Relaxed structures from a DFT study of randomly placed interstitial H atoms in Ti (P63/mmc); 3.1 per 100 lattice sites

They can include metastable forms, forms that only their symmetry keeps from distorting, and reference structures, such as a clean host or a free molecule. Many lattices were held, and may come from another functional. Learned potentials proposed many of the starting structures, and made any amorphous part.

A periodic cell (6 H and 192 Ti atoms), relaxed in PBEsol with the lattice free:
198
Lattice="11.6231 0.0035 9.1947 -5.8157 -10.0293 9.1963 5.8096 -10.0255 -9.1958" pbc="T T T"
Ti 5.776 -11.668 -5.74
Ti 4.356 -9.188 -5.744
Ti 7.261 -9.171 -5.741
Ti 5.801 -13.371 -3.452
Ti 2.898 -8.36 -3.452
Ti 5.806 -8.358 -3.453
Ti 8.71 -8.363 -3.461
Ti 4.354 -5.852 -3.462
Ti 2.902 -13.373 -3.447
Ti 4.353 -10.865 -3.433
Ti 7.259 -10.87 -3.444
Ti 10.172 -10.868 -3.432
Ti 2.899 -16.701 -1.15
Ti 1.443 -14.199 -1.163
Ti 4.356 -14.195 -1.152
Ti 7.262 -14.2 -1.17
Ti 8.706 -11.698 -1.152
Ti 11.632 -11.731 -1.153
Ti 4.355 -9.176 -1.156
Ti 7.264 -9.179 -1.155
Ti 10.129 -9.152 -1.153
Ti 13.115 -9.162 -1.15
Ti 2.908 -6.675 -1.153
Ti 8.701 -6.683 -1.16
Ti 4.361 -4.178 -1.155
Ti 2.901 -11.693 -1.14
Ti 5.809 -11.691 -1.146
Ti 1.454 -9.177 -1.141
Ti 5.815 -6.674 -1.15
Ti 1.452 -4.168 -1.149
H 11.618 -10.02 0.003
Ti 0 -18.394 1.142
Ti 2.89 -18.39 1.146
Ti 1.443 -15.875 1.142
Ti 4.353 -15.897 1.141
Ti 7.257 -15.876 1.139
Ti 0.001 -13.379 1.142
Ti 2.864 -13.396 1.144
Ti 5.848 -13.402 1.138
Ti 8.673 -13.4 1.142
Ti 11.653 -13.403 1.15
Ti 1.438 -10.864 1.144
Ti 7.263 -10.865 1.143
Ti 15.968 -10.865 1.149
Ti 4.352 -10.832 1.149
Ti -0.007 -8.358 1.148
Ti 2.912 -8.361 1.142
Ti 5.801 -8.365 1.142
Ti 8.702 -8.354 1.148
Ti 11.614 -8.332 1.146
Ti 14.537 -8.346 1.15
Ti 1.451 -5.866 1.14
Ti 7.266 -5.864 1.149
Ti 10.134 -5.879 1.147
Ti 4.359 -5.85 1.14
Ti -0.037 -3.369 1.145
Ti 2.942 -3.368 1.145
Ti 5.807 -3.356 1.142
Ti 1.451 -0.803 1.148
Ti 10.129 -10.855 1.151
Ti 13.115 -10.882 1.15
H 4.349 -12.537 2.298
H 10.157 -12.537 2.299
H 1.451 -2.506 2.3
Ti -0.009 -16.707 3.444
Ti 8.721 -16.701 3.447
Ti -1.466 -14.194 3.441
Ti 4.362 -14.239 3.442
Ti 10.171 -14.234 3.45
Ti 13.087 -14.198 3.449
Ti 1.45 -9.183 3.445
Ti 2.9 -6.675 3.45
Ti 5.811 -6.678 3.446
Ti 1.456 -4.208 3.45
Ti 4.369 -4.176 3.448
Ti 7.272 -4.164 3.45
Ti 10.13 -4.146 3.448
Ti 4.358 -19.214 3.459
Ti 2.909 -16.7 3.451
Ti 5.804 -16.708 3.455
Ti 1.438 -14.203 3.454
Ti 7.262 -14.21 3.455
Ti 0.001 -11.683 3.455
Ti 2.864 -11.667 3.454
Ti 5.847 -11.668 3.458
Ti 8.67 -11.665 3.464
Ti 11.661 -11.671 3.455
Ti 14.533 -11.679 3.469
Ti -1.455 -9.181 3.452
Ti 4.358 -9.171 3.456
Ti 7.259 -9.197 3.458
Ti 10.176 -9.172 3.459
Ti 13.071 -9.183 3.459
Ti 0.007 -6.673 3.452
Ti 8.706 -6.682 3.454
Ti 11.623 -6.703 3.463
Ti 14.533 -6.674 3.45
Ti -1.459 -4.174 3.452
Ti 5.812 -1.657 3.455
Ti 2.942 -1.643 3.461
Ti 8.716 -18.391 5.734
Ti 1.439 -15.894 5.734
Ti 7.259 -15.886 5.744
Ti 10.168 -15.883 5.749
Ti 13.072 -15.884 5.737
Ti -0.039 -13.392 5.739
Ti 2.941 -13.402 5.744
Ti 5.803 -13.385 5.741
Ti 8.712 -13.377 5.746
Ti 11.617 -13.371 5.743
Ti -1.47 -10.864 5.748
Ti 4.36 -10.863 5.74
Ti 10.168 -10.869 5.748
Ti -2.907 -8.36 5.747
Ti -0.002 -8.364 5.744
Ti 2.894 -8.365 5.741
Ti 5.809 -8.361 5.746
Ti 8.713 -8.366 5.743
Ti -1.457 -5.854 5.745
Ti 4.354 -5.86 5.742
Ti 7.258 -5.859 5.741
Ti 10.16 -5.856 5.742
Ti 2.908 -3.351 5.743
Ti 5.806 -3.354 5.736
Ti 11.619 -3.347 5.743
Ti 5.807 -18.39 5.751
Ti 4.355 -15.884 5.751
Ti -2.906 -13.376 5.753
Ti 7.261 -10.865 5.767
Ti 13.074 -10.861 5.762
Ti 1.44 -10.83 5.755
Ti 11.619 -8.366 5.758
Ti 1.449 -5.867 5.75
Ti 13.073 -5.848 5.751
Ti 8.707 -3.343 5.752
Ti 7.263 -0.843 5.751
H 1.448 -12.531 6.899
Ti 10.164 -19.204 8.041
Ti 5.81 -16.695 8.044
Ti 8.718 -16.712 8.03
Ti 11.623 -16.704 8.042
Ti 1.453 -14.236 8.047
Ti 7.264 -14.192 8.042
Ti 10.165 -14.194 8.043
Ti 5.801 -11.682 8.044
Ti 11.614 -11.688 8.049
Ti -4.362 -9.183 8.035
Ti 7.263 -9.176 8.049
Ti 10.167 -9.186 8.049
Ti -0.007 -6.679 8.048
Ti 2.907 -6.677 8.046
Ti 5.812 -6.677 8.044
Ti 8.72 -6.676 8.04
Ti 11.621 -6.672 8.046
Ti 4.365 -4.167 8.037
Ti 7.262 -4.173 8.032
Ti 10.169 -4.174 8.034
Ti 8.73 -1.666 8.046
Ti 11.626 -1.662 8.045
Ti 4.364 -14.2 8.052
Ti -2.904 -11.683 8.059
Ti -0.041 -11.673 8.058
Ti 2.941 -11.668 8.051
Ti 8.719 -11.691 8.052
Ti -1.455 -9.187 8.058
Ti 1.449 -9.169 8.055
Ti 4.361 -9.187 8.05
Ti 7.287 -15.9 10.341
Ti 10.158 -15.886 10.333
Ti 2.89 -13.371 10.338
Ti 8.718 -13.367 10.337
Ti 5.806 -13.336 10.339
Ti 1.45 -10.871 10.346
Ti 7.256 -10.868 10.343
Ti 10.165 -10.866 10.348
Ti -0.004 -8.364 10.346
Ti 2.901 -8.365 10.341
Ti 5.812 -8.361 10.345
Ti 8.715 -8.362 10.34
Ti 4.356 -5.868 10.335
Ti 7.266 -5.851 10.337
Ti 10.165 -5.848 10.338
Ti 8.717 -3.35 10.34
Ti -1.453 -10.863 10.356
Ti 4.364 -10.869 10.35
H 5.802 -15.035 11.494
Ti 7.295 -14.172 12.647
Ti 1.45 -9.186 12.646
Ti 4.358 -9.184 12.642
Ti 7.268 -9.181 12.645
Ti 5.807 -6.674 12.645
Ti 8.72 -6.679 12.64
Ti 2.898 -11.696 12.652
Ti 5.811 -11.68 12.651
Ti 8.717 -11.694 12.651
Ti 4.353 -10.87 14.945
Ti 7.259 -10.873 14.942
Ti 5.803 -8.363 14.935

A periodic cell (6 H and 192 Ti atoms), relaxed in PBEsol with the lattice free:
198
Lattice="-8.7174 10.0354 -4.6034 -2.9024 5.0143 13.7964 11.6252 10.0372 0.0001" pbc="T T T"
Ti -5.812 11.699 -3.459
Ti -2.902 11.701 -3.455
Ti -4.359 14.203 -3.454
Ti -1.456 14.208 -3.455
Ti 2.906 16.725 -3.455
Ti -7.279 9.189 -3.438
Ti -0.001 16.708 -3.447
Ti 1.48 19.21 -3.448
Ti -1.448 5.866 -1.155
Ti 1.454 5.861 -1.153
Ti -5.804 8.365 -1.151
Ti -2.905 8.368 -1.151
Ti 4.368 10.843 -1.152
Ti -7.252 10.876 -1.159
Ti -4.353 10.873 -1.156
Ti -1.446 10.883 -1.152
Ti -5.807 13.379 -1.157
Ti -2.901 13.386 -1.152
Ti 0.006 13.398 -1.151
Ti 2.87 13.409 -1.154
Ti -1.455 15.892 -1.154
Ti 4.363 15.911 -1.152
Ti -0.007 18.407 -1.159
Ti -4.359 5.855 -1.14
Ti 0.007 8.366 -1.145
Ti 2.915 8.374 -1.144
Ti 1.447 10.877 -1.146
Ti 7.244 10.902 -1.147
Ti 5.847 13.401 -1.147
Ti 8.72 13.404 -1.145
Ti 1.458 15.895 -1.148
Ti 2.91 18.4 -1.139
H 8.715 10.037 -0.002
Ti -1.45 4.175 1.144
Ti 1.454 4.177 1.149
Ti -2.905 6.684 1.146
Ti 0.006 6.684 1.147
Ti 2.903 6.682 1.148
Ti -7.263 9.196 1.144
Ti -4.357 9.184 1.147
Ti -1.452 9.19 1.142
Ti 7.22 9.158 1.139
Ti -8.687 11.674 1.146
Ti -5.817 11.694 1.141
Ti -2.906 11.701 1.137
Ti 0.003 11.705 1.145
Ti 2.902 11.705 1.144
Ti 5.801 11.71 1.146
Ti -7.249 14.208 1.137
Ti -4.359 14.204 1.147
Ti -1.454 14.208 1.149
Ti 4.354 14.215 1.136
Ti -2.91 16.712 1.146
Ti -0.007 16.72 1.141
Ti 2.907 16.718 1.149
Ti 5.807 16.718 1.148
Ti -1.453 19.222 1.147
Ti 1.45 19.216 1.144
Ti 0.01 1.673 1.157
Ti 5.807 6.683 1.154
Ti 1.456 9.198 1.152
Ti 4.361 9.178 1.161
Ti 8.726 11.748 1.156
Ti 1.447 14.213 1.153
Ti 7.277 14.209 1.171
H -10.164 12.537 2.294
Ti 0 3.357 3.446
Ti -4.36 5.879 3.449
Ti -1.448 5.86 3.435
Ti 4.356 5.857 3.449
Ti -5.812 8.366 3.447
Ti -2.899 8.37 3.446
Ti 0.001 8.372 3.445
Ti 7.262 10.833 3.43
Ti -4.35 10.875 3.435
Ti -1.451 10.876 3.434
Ti 4.354 10.87 3.431
Ti 10.188 10.872 3.444
Ti -8.669 13.409 3.45
Ti -2.902 13.381 3.448
Ti 0.005 13.386 3.449
Ti 2.917 13.392 3.439
Ti 5.778 13.406 3.443
Ti -4.351 15.895 3.45
Ti -1.45 15.897 3.445
Ti 1.456 15.904 3.439
Ti 4.364 15.894 3.448
Ti -2.906 18.4 3.443
Ti 0.007 18.403 3.45
Ti 1.454 20.871 3.446
Ti 1.457 5.862 3.453
Ti 2.907 8.363 3.453
Ti 5.815 8.363 3.456
Ti -7.251 10.871 3.456
Ti 1.459 10.883 3.45
Ti -5.808 13.39 3.451
Ti 8.766 13.42 3.461
Ti 2.905 18.408 3.453
H 7.264 12.542 4.595
Ti -2.903 6.677 5.743
Ti -0.007 6.69 5.739
Ti 2.914 6.685 5.748
Ti -4.363 9.196 5.738
Ti -1.453 9.197 5.742
Ti 1.453 9.181 5.743
Ti -8.754 11.68 5.743
Ti -5.775 11.682 5.742
Ti -2.908 11.689 5.735
Ti -0.037 11.682 5.743
Ti 2.947 11.679 5.747
Ti 5.778 11.669 5.737
Ti 8.713 11.657 5.742
Ti -10.179 14.213 5.735
Ti -4.344 14.213 5.742
Ti -1.46 14.208 5.737
Ti 1.454 14.246 5.742
Ti 4.36 14.217 5.743
Ti 7.256 14.255 5.749
Ti -5.812 16.717 5.739
Ti -2.904 16.725 5.743
Ti 0.009 16.716 5.739
Ti 2.899 16.72 5.741
Ti -4.352 19.224 5.743
Ti -1.453 19.225 5.739
Ti 4.358 19.215 5.744
Ti -0.002 21.734 5.734
Ti -1.433 4.218 5.757
Ti 4.354 9.203 5.751
Ti -7.254 14.251 5.75
Ti 5.823 16.727 5.754
Ti 1.45 19.224 5.751
H -7.264 12.545 6.897
H 1.453 12.545 6.898
Ti 1.461 5.859 8.039
Ti -2.905 8.369 8.04
Ti 7.26 10.873 8.047
Ti -8.751 13.409 8.048
Ti -4.35 15.889 8.049
Ti -1.453 15.886 8.038
Ti 1.458 15.905 8.048
Ti 4.377 15.888 8.041
Ti -5.799 18.404 8.044
Ti -2.899 18.403 8.045
Ti 0.002 18.399 8.046
Ti -1.452 20.916 8.035
Ti 1.445 20.913 8.041
Ti 0.022 23.422 8.045
Ti -1.443 5.877 8.05
Ti -5.811 8.371 8.06
Ti 0.012 8.372 8.053
Ti 2.905 8.371 8.055
Ti -7.265 10.841 8.052
Ti 1.458 10.845 8.054
Ti -4.348 10.872 8.054
Ti -1.457 10.875 8.052
Ti 4.364 10.873 8.058
Ti -5.767 13.403 8.054
Ti -2.899 13.392 8.056
Ti -0.032 13.408 8.052
Ti 2.953 13.408 8.051
Ti 5.821 13.398 8.052
Ti 8.686 13.412 8.055
Ti -7.255 15.91 8.05
Ti 7.273 15.896 8.065
Ti 2.922 18.406 8.054
Ti -2.895 6.69 10.34
Ti 0.014 6.679 10.34
Ti -4.35 9.186 10.345
Ti -1.451 9.188 10.34
Ti -8.723 11.696 10.337
Ti -5.812 11.696 10.349
Ti -2.906 11.701 10.343
Ti 0 11.7 10.349
Ti 5.813 11.7 10.334
Ti -7.265 14.206 10.343
Ti 1.453 14.198 10.338
Ti -2.897 16.715 10.34
Ti -0.035 16.694 10.339
Ti 2.941 16.695 10.33
Ti 5.81 16.716 10.35
Ti -1.456 19.233 10.334
Ti 1.454 19.26 10.337
Ti 1.458 9.189 10.356
Ti 2.906 11.699 10.35
Ti -4.351 14.21 10.356
Ti -1.458 14.215 10.351
Ti 4.368 14.215 10.352
Ti 7.263 14.21 10.36
Ti 4.369 19.228 10.355
H 1.452 17.559 11.49
Ti -1.449 5.856 12.643
Ti -2.892 8.362 12.64
Ti 0.004 8.367 12.647
Ti 1.459 10.873 12.649
Ti 4.371 10.881 12.644
Ti 5.821 13.34 12.646
Ti 2.89 13.377 12.641
Ti 7.309 15.922 12.648

A periodic cell (6 H and 192 Ti atoms), relaxed in PBEsol with the lattice free:
198
Lattice="1.4503 -2.5081 13.7963 -13.0798 -7.5319 0.0015 7.2624 -12.5453 -4.6007" pbc="T T T"
Ti -5.86 -18.434 -3.454
Ti -2.884 -18.44 -3.451
Ti -4.411 -15.893 -3.454
Ti 0.006 -13.38 -3.45
Ti 2.9 -13.392 -3.456
Ti 4.36 -10.883 -3.451
Ti -1.417 -15.916 -3.439
Ti 1.445 -15.903 -3.45
Ti 5.801 -13.388 -3.45
H -2.918 -15.065 -2.293
Ti -5.828 -16.734 -1.156
Ti -7.279 -14.258 -1.155
Ti 4.36 -14.217 -1.152
Ti -8.749 -11.679 -1.163
Ti -5.816 -11.66 -1.169
Ti -2.884 -11.669 -1.162
Ti 2.912 -11.707 -1.162
Ti -7.273 -9.191 -1.155
Ti -4.357 -9.191 -1.16
Ti -1.447 -9.197 -1.155
Ti 4.362 -9.197 -1.154
Ti -2.901 -6.684 -1.153
Ti 0.001 -6.671 -1.161
Ti 2.897 -6.686 -1.156
Ti 1.46 -4.166 -1.158
Ti -4.353 -19.232 -1.147
Ti -2.909 -16.761 -1.144
Ti 0.012 -16.727 -1.137
Ti -4.398 -14.237 -1.141
Ti -1.409 -14.194 -1.143
Ti 1.454 -14.207 -1.145
Ti 0 -11.701 -1.149
Ti 5.808 -11.713 -1.146
Ti 1.46 -9.194 -1.145
H -7.275 -12.547 -0.001
H -4.385 -12.545 -0.001
Ti -5.819 -18.416 1.144
Ti 1.452 -15.9 1.149
Ti 2.911 -13.382 1.141
Ti 5.811 -13.397 1.149
Ti -1.483 -10.904 1.148
Ti 1.487 -10.903 1.147
Ti 4.349 -10.884 1.144
Ti -2.929 -8.367 1.141
Ti -0.002 -8.331 1.14
Ti -1.454 -5.866 1.144
Ti 1.446 -5.863 1.147
Ti -2.911 -3.355 1.146
Ti -0.008 -3.355 1.146
Ti -2.913 -18.417 1.163
Ti -7.276 -15.91 1.16
Ti -4.365 -15.917 1.156
Ti -1.46 -15.896 1.158
Ti -8.759 -13.417 1.16
Ti -5.838 -13.438 1.174
Ti -2.882 -13.412 1.161
Ti -0.004 -13.4 1.16
Ti -10.186 -10.88 1.152
Ti -7.284 -10.84 1.159
Ti -4.353 -10.846 1.155
Ti -11.632 -8.385 1.155
Ti -8.713 -8.368 1.165
Ti -5.819 -8.38 1.163
Ti 2.908 -8.361 1.15
Ti -7.271 -5.862 1.155
Ti -4.362 -5.862 1.153
H -0.007 -10.037 2.295
Ti -4.365 -19.234 3.446
Ti -5.818 -16.723 3.443
Ti -4.361 -14.225 3.45
Ti 1.459 -14.215 3.448
Ti 4.361 -14.215 3.447
Ti 7.267 -14.213 3.444
Ti -8.721 -11.708 3.446
Ti -5.816 -11.706 3.448
Ti 5.808 -11.702 3.44
Ti -10.164 -9.197 3.445
Ti -1.494 -9.168 3.437
Ti -1.452 -4.177 3.446
Ti 1.457 -4.173 3.443
Ti 0.004 -1.668 3.443
Ti -1.455 -19.231 3.457
Ti -2.909 -16.721 3.455
Ti 0.002 -16.718 3.45
Ti 2.907 -16.723 3.452
Ti -7.28 -14.221 3.46
Ti -1.444 -14.215 3.469
Ti -2.916 -11.715 3.452
Ti 0.002 -11.742 3.458
Ti 2.914 -11.71 3.454
Ti -7.259 -9.192 3.467
Ti -4.355 -9.185 3.465
Ti 1.483 -9.174 3.453
Ti 4.348 -9.192 3.455
Ti -8.716 -6.685 3.467
Ti -5.811 -6.688 3.453
Ti -2.908 -6.691 3.453
Ti -0.002 -6.674 3.451
Ti 2.898 -6.691 3.462
Ti -4.354 -4.175 3.451
Ti -4.373 -20.922 5.742
Ti -5.83 -18.406 5.732
Ti -0.001 -18.405 5.745
Ti -7.274 -15.902 5.75
Ti -4.371 -15.9 5.749
Ti -1.459 -15.917 5.75
Ti 1.449 -15.895 5.748
Ti 4.354 -15.899 5.749
Ti -5.814 -13.392 5.743
Ti -2.95 -13.412 5.747
Ti 2.9 -13.393 5.743
Ti 5.802 -13.385 5.742
Ti -10.175 -10.885 5.747
Ti -7.27 -10.887 5.75
Ti -4.377 -10.879 5.742
Ti 1.456 -10.873 5.743
Ti 4.352 -10.877 5.746
Ti -1.462 -10.845 5.739
Ti -11.629 -8.379 5.745
Ti -0.012 -8.374 5.736
Ti -4.366 -5.864 5.747
Ti -1.462 -5.863 5.746
Ti 1.445 -5.86 5.746
Ti -0.004 -3.357 5.742
Ti -2.916 -18.412 5.753
Ti -8.727 -13.386 5.751
Ti 0.038 -13.414 5.757
Ti -8.725 -8.376 5.758
Ti -5.816 -8.368 5.761
Ti -2.909 -8.372 5.755
Ti 2.905 -8.366 5.759
Ti -7.268 -5.864 5.757
Ti -2.911 -3.355 5.75
H -1.456 -12.542 6.897
Ti -4.407 -19.219 8.029
Ti -1.414 -19.209 8.046
Ti -5.818 -16.729 8.044
Ti -7.269 -14.217 8.042
Ti -1.454 -14.249 8.045
Ti 4.357 -14.211 8.046
Ti 7.249 -14.218 8.036
Ti -8.715 -11.701 8.044
Ti -2.942 -11.677 8.05
Ti 5.808 -11.702 8.037
Ti -10.172 -9.19 8.045
Ti -1.45 -9.185 8.049
Ti 4.363 -9.191 8.05
Ti -2.907 -6.685 8.05
Ti 0.002 -6.685 8.041
Ti 2.902 -6.677 8.047
Ti -1.451 -4.178 8.045
Ti 1.452 -4.176 8.04
Ti -2.906 -16.709 8.053
Ti -0.004 -16.721 8.054
Ti 2.905 -16.725 8.05
Ti -4.372 -14.219 8.053
Ti 1.468 -14.216 8.055
Ti -5.811 -11.697 8.052
Ti 0.032 -11.674 8.05
Ti 2.9 -11.697 8.051
Ti -7.268 -9.193 8.054
Ti -4.364 -9.202 8.06
Ti 1.455 -9.195 8.051
Ti -5.807 -6.688 8.05
H -2.926 -20.082 9.194
Ti -5.83 -18.417 10.339
Ti -7.275 -15.894 10.347
Ti -4.373 -15.897 10.35
Ti -8.734 -13.383 10.335
Ti -5.831 -13.381 10.335
Ti -2.906 -13.385 10.328
Ti -0.003 -13.385 10.334
Ti 2.903 -13.379 10.347
Ti -10.185 -10.887 10.333
Ti -1.455 -10.879 10.346
Ti 4.356 -10.877 10.349
Ti -2.915 -8.376 10.349
Ti -0.007 -8.369 10.339
Ti 2.905 -8.363 10.345
Ti -4.36 -5.863 10.346
Ti -1.458 -5.866 10.341
Ti 1.443 -5.862 10.344
Ti -0.009 -3.355 10.342
Ti -1.466 -15.868 10.358
Ti -7.28 -10.878 10.351
Ti -4.374 -10.88 10.361
Ti 1.457 -10.875 10.354
Ti -8.726 -8.371 10.352
Ti -5.818 -8.376 10.354
Ti -8.729 -11.701 12.64
Ti -10.176 -9.233 12.638
Ti -7.256 -9.198 12.647
Ti -5.809 -6.681 12.64
Ti -2.906 -6.689 12.645
Ti 0 -6.684 12.642
Ti -1.454 -4.181 12.644
Ti 1.456 -4.17 12.637
Ti -4.355 -9.192 12.657
